Relaxed point defects in LaGaTe2 (Cmcm)

Each is one defect in a periodic cell, named by the atoms that it adds and removes. Nearby atoms may have rearranged, and its site needn't be the most stable one. Unless it was free, the lattice is the bulk crystal's, which may come from another functional.

One La vacancy (Ga12La11Te24), relaxed in r2SCAN+rVV10:
47
Lattice="8.9657 0 4.4345 8.9657 0 -8.869 20.1729 13.2029 -13.3035" pbc="T T T"
Ga 29.149 12.634 -18.851
Te 26.897 11.077 -18.846
Ga 33.709 12.602 -18.843
La 22.302 8.644 -16.614
Te 24.618 7.871 -14.479
Te 22.417 11.115 -14.407
Te 31.355 11.092 -14.417
Ga 24.729 12.606 -14.406
Ga 29.052 12.609 -14.411
Ga 33.608 12.635 -14.413
Te 20.212 7.869 -14.341
Te 26.892 11.042 -14.32
La 17.941 8.646 -12.266
Te 17.935 5.325 -12.167
La 22.525 8.643 -12.204
Te 26.909 11.044 -10.059
La 20.187 4.545 -9.974
La 15.677 4.55 -9.974
Te 15.693 7.871 -9.963
Te 20.17 7.868 -9.986
Te 22.437 11.091 -9.969
Ga 29.073 12.605 -9.967
Te 24.654 7.858 -9.936
Ga 8.96 0.586 -7.765
Te 11.209 2.139 -7.754
Te 13.441 5.321 -7.77
Te 17.93 5.328 -7.784
Te 22.414 5.295 -7.758
La 22.414 8.615 -7.757
Te 15.687 2.142 -7.74
La 17.923 8.648 -7.683
La 11.187 4.607 -5.557
Te 20.177 7.854 -5.579
La 15.709 4.611 -5.528
La 20.143 4.591 -5.526
Ga 4.489 0.566 -3.315
Ga 8.963 0.565 -3.319
Ga 13.464 0.574 -3.333
Te 6.73 2.14 -3.338
Te 11.209 2.136 -3.342
Te 15.684 2.146 -3.327
Te 13.452 5.319 -3.313
Te 17.93 5.336 -3.325
La 15.719 4.601 -1.121
Ga 4.469 0.569 1.114
Ga 8.967 0.56 1.115
Te 11.204 2.133 1.125
